Relaxed surfaces of Cu2CdGeTe2S2 (C2)

Miller indices refer to the conventional cell with roughly a = 12.6 Å, b = 5.9 Å, c = 5.9 Å, beta = 116.3°. A slab's termination, or an adsorbate's site, needn't be the most stable one. Unless it was free, the lattice is the bulk crystal's, which may come from another functional.

A (312) slab (6 Cd, 12 Cu, 6 Ge, 12 S and 12 Te atoms), relaxed in r2SCAN+rVV10 with the first 19 atoms held:
48
Lattice="10.6039 0 0 -2.7503 10.3451 0 0 0 24.5321" pbc="T T F"
Te -1.372 6.63 10.472
S 5.692 7.971 10.647
Ge 4.193 9.704 10.625
Cu 3.517 0.814 11.169
S 2.047 9.274 11.301
Cd -0.429 2.206 11.376
Te -1.606 10.237 11.598
Cu 6.156 3.357 11.661
Te 7.64 1.313 12.19
Ge 2.602 4.387 12.342
S 4.101 2.654 12.364
Cu -0.825 5.843 12.886
S 0.456 3.957 13.019
Cd 5.833 7.235 13.093
Te 7.407 4.921 13.316
Cu 1.814 8.386 13.378
Te 3.299 6.341 13.907
S -0.241 7.683 14.082
Ge -1.74 9.415 14.06
S 0.736 8.227 7.217
S 7.789 9.441 7.742
Ge -0.665 9.687 7.831
Te 4.22 10.218 8.079
Cu 9.328 0.841 8.315
Ge 8.482 4.919 8.481
Te 2.895 1.629 8.63
Cd 5.652 2.124 8.828
S 9.716 2.921 8.959
Cu 1.208 3.409 9.047
S 6.439 4.31 9.601
Cd 1.102 7.561 9.657
Te 2.682 5.252 9.839
Cu 5.091 5.996 9.945
Cu 7.782 8.675 9.896
S 6.652 9.105 14.583
Cu 7.861 0.59 14.683
Cd 4.204 1.536 14.76
Cu 0.227 3.104 15.201
Te 3.025 9.663 15.288
Te 1.624 0.932 15.723
Ge 7.186 3.94 15.729
S 8.746 2.333 15.769
Cu 3.584 4.72 15.808
Cu 7.023 7.582 16.029
Cd -0.416 6.125 16.086
S 5.145 3.307 16.373
Te 1.444 4.429 17.066
Te 7.766 5.807 17.482

A (021) slab (10 Cd, 20 Cu, 10 Ge, 20 S and 20 Te atoms), relaxed in r2SCAN+rVV10 with the first 30 atoms held:
80
Lattice="10.6039 0 0 0.6579 14.0019 0 0 0 27.0692" pbc="T T F"
Cu 3.074 6.876 11.563
Cu 3.403 13.877 11.563
Te 9.555 5.787 11.887
Te 9.884 12.788 11.887
Ge 9.922 1.261 12.266
Ge 10.251 8.262 12.266
Te 5.117 0.183 12.532
Te 5.446 7.184 12.532
Cu 6.368 2.46 12.562
Cu 6.697 9.461 12.562
S 1.464 1.054 13.04
S 1.793 8.055 13.04
Cd 2.35 3.449 13.216
Cd 2.679 10.45 13.216
S 8.424 2.418 13.556
S 8.753 9.419 13.556
Cu 9.007 4.543 14.101
Cu 9.336 11.544 14.101
Te 4.884 3.455 14.425
Te 5.213 10.455 14.425
Ge 5.581 5.929 14.804
Ge 5.91 12.93 14.804
Cu 1.698 0.127 15.1
Te 0.776 4.852 15.07
Cu 2.027 7.128 15.1
Te 1.105 11.853 15.07
S 7.727 5.723 15.578
S 8.056 12.723 15.578
Cd 8.283 1.116 15.754
Cd 8.612 8.117 15.754
Te 4.402 11.677 7.341
Te 3.615 4.842 7.498
S 0.743 12.543 7.757
S 1.148 5.225 7.859
Ge 9.149 12.132 8.02
Cu 5.123 6.671 8.209
S 7.279 6.995 8.246
Cu 5.966 13.356 8.158
S 7.302 0.126 8.497
Cd 0.846 0.571 8.889
Cd 0.897 7.448 8.899
Te 3.542 1.006 9.224
Te 3.528 8.221 9.38
Cu 7.365 8.841 9.406
Cu 7.46 2.018 9.634
Ge 4.258 10.687 9.653
Ge 3.983 3.53 9.787
Te 9.94 9.446 9.942
Cu 0.658 11.756 9.908
Te 9.919 2.571 9.997
Cu 0.616 4.86 10.062
S 6.145 3.52 10.528
Cd 7.065 5.995 10.495
S 6.377 10.438 10.551
Cd 7.319 12.813 10.683
S 2.737 11.757 10.995
S 2.607 4.736 11.128
S 3.751 0.113 16.054
S 4.099 7.131 16.085
Cu 4.417 2.244 16.679
Cu 4.673 9.283 16.713
Te 0.257 1.221 16.872
Te 0.627 8.198 16.92
Ge 0.933 3.689 17.383
Ge 1.263 10.694 17.404
Te 7.056 9.508 17.707
Cu 8.319 11.892 17.731
Cu 8.099 5.18 17.773
Te 6.645 2.016 17.919
Cd 4.261 5.505 18
Cd 4.742 12.52 18.043
S 3.006 3.371 18.157
S 3.365 10.445 18.2
Cu 10.699 13.488 18.331
Cu 10.189 6.704 18.582
S 10.026 4.546 18.797
S 10.321 11.464 18.825
Ge 8.107 7.639 19.231
Te 7.005 13.557 19.256
Te 6.408 5.718 19.693

A (51-3) slab (6 Cd, 12 Cu, 6 Ge, 12 S and 12 Te atoms), relaxed in r2SCAN+rVV10 with the first 19 atoms held:
48
Lattice="7.0087 0 0 -2.7639 15.5547 0 0 0 24.5146" pbc="T T F"
Cu -0.207 8.628 10.412
Cd 1.046 12.374 10.646
Ge 5.781 4.91 10.755
S 0.095 0.069 11.038
Cu 4.953 0.793 10.959
Te 1.277 4.266 11.009
S 3.479 11.784 11.174
Te 2.126 7.942 11.327
Cu 4.394 13.624 12.14
Cd 1.402 1.816 12.375
Ge 3.373 9.907 12.483
Cu 2.545 5.789 12.687
Te -1.131 9.263 12.737
S 4.696 5.065 12.766
S 3.835 1.226 12.903
Te -0.282 12.939 13.055
Cu 4.75 3.066 13.868
Cd -1.006 6.813 14.103
Ge 0.965 14.904 14.211
S 1.97 5.627 7.365
Te 3.124 9.879 7.513
S 1.599 1.587 7.677
Ge 0.588 9.231 7.806
Te 4.178 13.594 7.829
Cd 6.484 2.464 8.177
Cu 0.341 6.756 8.227
Cu 1.975 3.709 8.506
Cd 3.245 7.326 8.666
Cu 4.463 11.415 9.137
Te 1.202 14.713 9.128
Ge -1.382 15.272 9.091
S -0.379 10.65 9.334
Te 4.362 3.051 9.603
S 5.644 6.839 9.576
S 1.369 6.201 14.526
Te 3.43 14.094 14.52
S 2.318 9.966 14.551
Cu 0.115 10.792 14.55
Te 0.101 2.494 14.819
Cu 2.769 7.83 15.162
Cu 0.823 0.2 15.45
Cd 4.073 11.508 15.564
Te 3.835 3.951 16.212
Ge 1.22 4.565 16.173
S 0.036 15.162 16.225
Cu -0.39 13.037 16.339
Te 4.548 6.656 16.519
S -0.821 10.959 16.614
